Relaxed structures: P4/mmm FePd(100) on Pm-3n V3Ge(110)

3 cells of FePd(100) on 1 of V3Ge(110), with [011] along [001]; the film is strained by +3.8% and +1.1% in the plane and −2.7% along its normal. The learned potential PET-MAD placed the film on the substrate, for up to three pairs of terminations. DFT then relaxed up to 6 Å on each side of the interface, with the rest of the substrate held and the rest of the film rigid, and the same atoms of each slab alone.

The interface (15 Fe, 8 Ge, 15 Pd and 24 V atoms), relaxed in r2SCAN+rVV10:
62
Lattice="4.7298 0 0 0 6.6889 0 0 0 38.4" pbc="T T F"
Ge 2.365 3.379 6.629
Ge 0.001 6.644 6.627
V 4.729 4.091 7.304
V 2.365 5.938 7.308
V 1.182 1.668 8.18
V 3.55 1.668 8.179
V 2.365 4.26 9.007
V 0.001 5.767 9.006
Ge 2.365 0.009 9.837
Ge 0 3.33 9.836
V 0.001 0.84 10.647
V 2.366 2.503 10.646
V 1.182 5.015 11.491
V 3.551 5.015 11.491
V 2.365 0.836 12.321
V 0 2.508 12.321
Ge 0 0 13.157
Ge 2.365 3.345 13.157
V 4.72 4.186 13.984
V 2.368 5.855 13.986
V 1.182 1.671 14.825
V 3.55 1.662 14.793
V 2.378 4.167 15.667
V 0.015 5.867 15.674
Ge 2.373 0.016 16.447
Ge 0.026 3.328 16.433
V 0.013 0.873 17.405
V 2.373 2.486 17.384
V 3.482 4.932 17.981
V 1.16 5.107 18.275
V 2.662 0.608 18.975
V 4.679 2.783 18.96
Fe 2.342 3.246 20.005
Fe 0.535 0.736 20.177
Fe 3.877 5.311 20.258
Pd 1.557 5.382 21.334
Pd 3 1.04 21.454
Pd 0.027 3.132 21.472
Fe 0.702 0.923 22.807
Fe 2.356 3.225 22.785
Fe 3.915 5.431 22.791
Pd 3.107 0.971 24.109
Pd 4.703 3.198 24.117
Pd 1.548 5.425 24.062
Fe 0.755 0.97 25.431
Fe 2.332 3.199 25.431
Fe 3.908 5.429 25.431
Pd 3.12 0.97 26.744
Pd 4.696 3.199 26.744
Pd 1.543 5.429 26.744
Fe 0.755 0.97 28.058
Fe 2.332 3.199 28.058
Fe 3.908 5.429 28.058
Pd 3.12 0.97 29.371
Pd 4.696 3.199 29.371
Pd 1.543 5.429 29.371
Fe 0.755 0.97 30.684
Fe 2.332 3.199 30.684
Fe 3.908 5.429 30.684
Pd 3.12 0.97 31.998
Pd 4.696 3.199 31.998
Pd 1.543 5.429 31.998

The slab of Pm-3n V3Ge(110) alone (8 Ge and 24 V atoms), relaxed in r2SCAN+rVV10:
32
Lattice="4.7298 0 0 0 6.6889 0 0 0 25.6" pbc="T T F"
Ge 2.365 3.379 6.681
Ge 0.001 6.644 6.678
V 4.729 4.091 7.356
V 2.365 5.938 7.36
V 1.182 1.668 8.232
V 3.55 1.668 8.231
V 2.365 4.26 9.059
V 0.001 5.767 9.057
Ge 2.365 0.009 9.889
Ge 0 3.33 9.888
V 0.001 0.84 10.698
V 2.366 2.503 10.697
V 1.182 5.015 11.542
V 3.551 5.015 11.542
V 2.365 0.836 12.373
V 0 2.508 12.373
Ge 0 0 13.209
Ge 2.365 3.345 13.209
V 0.001 4.178 14.039
V 2.365 5.856 14.039
V 1.183 1.672 14.855
V 3.548 1.673 14.857
V 2.366 4.202 15.715
V 0 5.831 15.715
Ge 2.365 0.032 16.479
Ge 0.001 3.313 16.479
V 0 0.901 17.567
V 2.366 2.445 17.567
V 1.183 5.016 18.077
V 3.548 5.018 18.075
V 2.363 0.646 18.927
V 0.003 2.701 18.927

The strained slab of P4/mmm FePd(100) alone (15 Fe and 15 Pd atoms), relaxed in r2SCAN+rVV10:
30
Lattice="4.7298 0 0 0 6.6889 0 0 0 25.6" pbc="T T F"
Fe 0.825 1.239 7.069
Fe 2.415 3.479 7.073
Fe 3.99 5.71 7.067
Pd 3.191 1.25 8.063
Pd 0.05 3.474 8.062
Pd 1.624 5.704 8.065
Fe 0.83 1.245 9.486
Fe 2.412 3.477 9.485
Fe 3.988 5.707 9.486
Pd 3.197 1.247 10.789
Pd 0.046 3.476 10.789
Pd 1.622 5.706 10.79
Fe 0.833 1.247 12.143
Fe 2.41 3.476 12.143
Fe 3.987 5.706 12.143
Pd 3.198 1.247 13.457
Pd 0.045 3.476 13.457
Pd 1.622 5.706 13.457
Fe 0.833 1.247 14.77
Fe 2.41 3.476 14.77
Fe 3.987 5.706 14.77
Pd 3.198 1.247 16.084
Pd 0.045 3.476 16.084
Pd 1.622 5.706 16.084
Fe 0.833 1.247 17.397
Fe 2.41 3.476 17.397
Fe 3.987 5.706 17.397
Pd 3.198 1.247 18.71
Pd 0.045 3.476 18.71
Pd 1.622 5.706 18.71
